Relaxed structures: I-42d CuGaSe2(110) on Pm-3m SrTiO3(110)

1 cell of CuGaSe2(110) on 2 of SrTiO3(110), with [1-11] along [1-11]; the film is strained by +0.0% and −1.4% in the plane and +0.5% along its normal. The learned potential PET-MAD placed the film on the substrate, for up to three pairs of terminations. DFT then relaxed up to 6 Å on each side of the interface, with the rest of the substrate held and the rest of the film rigid, and the same atoms of each slab alone.

The interface (12 Cu, 12 Ga, 42 O, 24 Se, 14 Sr and 14 Ti atoms), relaxed in r2SCAN+rVV10:
118
Lattice="3.902 5.5182 0 -3.902 5.5182 0 0 0 56" pbc="T T F"
O -1.948 4.438 6.681
O 1.954 4.438 6.681
O 0.002 2.602 7.587
O 0.002 8.12 7.587
Ti -1.95 3.034 7.71
Ti 1.952 3.034 7.71
Sr 0.001 0.075 7.763
Sr 0.002 5.593 7.763
O -1.95 6.721 9
O 1.952 6.721 9
O -1.952 3.964 9.26
O 1.951 3.964 9.26
Sr 0.001 2.793 10.533
O 0 5.502 10.495
Ti -1.949 5.583 10.487
Ti 1.953 5.583 10.487
Sr 0.001 8.312 10.533
O 0 11.02 10.495
O -1.951 4.139 11.88
O 1.951 4.139 11.88
O -1.951 6.898 11.88
O 1.951 6.898 11.88
Sr 0 0 13.259
Ti -1.951 2.759 13.259
O 0 2.759 13.259
Ti 1.951 2.759 13.259
Sr 0 5.518 13.259
O 0 8.277 13.259
O -1.951 4.139 14.639
O 1.951 4.139 14.639
O -1.951 6.898 14.639
O 1.951 6.898 14.639
O 0 0 16.018
Sr 0 2.759 16.018
Ti -1.951 5.518 16.018
O 0 5.518 16.018
Ti 1.951 5.518 16.018
Sr 0 8.277 16.018
O -1.951 4.139 17.398
O 1.951 4.139 17.398
O -1.951 6.898 17.398
O 1.951 6.898 17.398
Sr 0 0 18.777
Ti -1.951 2.759 18.777
O 0 2.759 18.777
Ti 1.951 2.759 18.777
Sr 0 5.518 18.777
O 0 8.277 18.777
O -1.953 4.19 20.08
O 1.959 4.177 20.1
O -1.955 6.945 20.26
O 1.959 6.953 20.263
Sr -0.004 2.768 21.443
Sr 0.002 8.302 21.44
O 0.004 5.5 21.514
O 0.009 11.002 21.548
Ti -1.959 5.509 21.553
Ti 1.935 5.546 21.567
O -1.92 3.869 22.675
O 1.922 3.881 22.725
O -1.937 6.513 23.209
O 1.949 6.507 23.189
O -0.003 8.16 24.036
O 0.009 2.581 24.11
Ti -1.944 8.252 24.092
Ti -1.958 2.806 24.159
Sr 0.014 5.351 24.429
Sr -0.006 10.9 24.427
O -1.949 4.121 25.384
O 1.972 3.956 25.546
Cu -1.966 2.977 27.035
Se 0.039 7.041 27.036
Se 0.055 1.617 27.096
Ga 2.095 3.006 27.17
Se -1.884 4.363 29.022
Cu 0.019 5.808 29.047
Ga 0.061 0.265 29.08
Se 1.97 4.416 29.105
Ga -1.901 3.018 31.031
Cu 2.011 3.019 31.041
Se 0.033 7.134 31.036
Se 0.075 1.627 31.08
Cu 0.052 0.263 33.034
Se -1.915 4.379 33.043
Se 2.022 4.376 33.014
Ga 0.054 5.77 33.029
Se 0.036 1.622 35.005
Cu -1.9 3.019 35.015
Ga 2.007 3.012 35.018
Se 0.071 7.134 35.032
Ga 0.054 0.252 37.005
Se -1.88 4.376 36.99
Se 1.986 4.379 37.019
Cu 0.052 5.781 37.01
Se 0.071 1.615 39.008
Ga -1.895 3.012 38.994
Cu 2.002 3.019 38.992
Se 0.036 7.14 38.981
Cu 0.052 0.263 40.986
Se -1.915 4.379 40.995
Se 2.022 4.376 40.967
Ga 0.054 5.77 40.981
Se 0.036 1.622 42.957
Cu -1.9 3.019 42.968
Ga 2.007 3.012 42.971
Se 0.071 7.134 42.985
Se -1.885 4.353 44.938
Ga 0.078 0.266 44.953
Se 2.004 4.39 44.984
Cu 0.045 5.775 44.968
Se 0.109 1.671 46.914
Ga -1.936 2.951 46.938
Se -0.058 7.172 46.921
Cu 1.967 3.292 47.147
Cu -0.021 10.861 48.334
Ga 0.183 5.279 48.361
Se -1.893 4.255 48.949
Se 2.043 4.316 49.3

The strained slab of I-42d CuGaSe2(110) alone (12 Cu, 12 Ga and 24 Se atoms), relaxed in r2SCAN+rVV10:
48
Lattice="3.902 5.5182 0 -3.902 5.5182 0 0 0 35.84" pbc="T T F"
Se 0.091 7.086 6.621
Se 0.06 1.511 6.976
Ga -1.768 8.057 7.558
Cu 1.931 8.114 7.587
Cu 0.02 6.068 8.776
Ga 0.012 0.205 8.985
Se -1.839 4.446 9.006
Se 1.892 4.424 8.999
Se 0.055 7.165 10.937
Se 0.07 1.608 10.981
Ga -1.867 3.039 10.965
Cu 1.997 3.027 10.954
Se 2.028 4.388 12.933
Ga 0.06 5.782 12.947
Cu 0.058 0.275 12.953
Se -1.91 4.392 12.961
Se 0.042 1.634 14.923
Cu -1.894 3.031 14.934
Ga 2.013 3.024 14.937
Se 0.077 7.146 14.951
Ga 0.06 0.264 16.923
Se -1.874 4.388 16.909
Se 1.992 4.392 16.937
Cu 0.057 5.793 16.929
Se 0.077 1.628 18.927
Ga -1.889 3.024 18.913
Cu 2.008 3.031 18.91
Se 0.042 7.152 18.899
Cu 0.058 0.275 20.905
Se -1.91 4.392 20.913
Se 2.028 4.388 20.885
Ga 0.06 5.782 20.899
Se 0.042 1.634 22.875
Cu -1.894 3.031 22.886
Ga 2.013 3.024 22.889
Se 0.077 7.146 22.903
Ga 0.084 0.278 24.872
Se -1.879 4.365 24.856
Se 2.009 4.402 24.902
Cu 0.051 5.787 24.886
Se 0.115 1.683 26.832
Se -0.052 7.184 26.839
Ga -1.931 2.963 26.857
Cu 1.973 3.304 27.065
Ga 0.189 5.292 28.28
Cu -0.015 10.873 28.253
Se -1.887 4.268 28.868
Se 2.049 4.328 29.219
